Relaxed crystal structures

CaCoH3 (Pm-3m), relaxed in PBEsol:
{"group": "Pm-3m", "cell": {"a": 3.466}, "sites": [["Ca", "1a", 0, 0, 0], ["Co", "1b", 0.5, 0.5, 0.5], ["H", "3c", 0, 0.5, 0.5]]}

CaRuH3 (Pm-3m), relaxed in r2SCAN:
{"group": "Pm-3m", "cell": {"a": 3.618}, "sites": [["Ca", "1a", 0, 0, 0], ["Ru", "1b", 0.5, 0.5, 0.5], ["H", "3c", 0, 0.5, 0.5]]}

CaPd3C (Pm-3m), relaxed in r2SCAN:
{"group": "Pm-3m", "cell": {"a": 4.246}, "sites": [["Ca", "1a", 0, 0, 0], ["C", "1b", 0.5, 0.5, 0.5], ["Pd", "3c", 0, 0.5, 0.5]]}
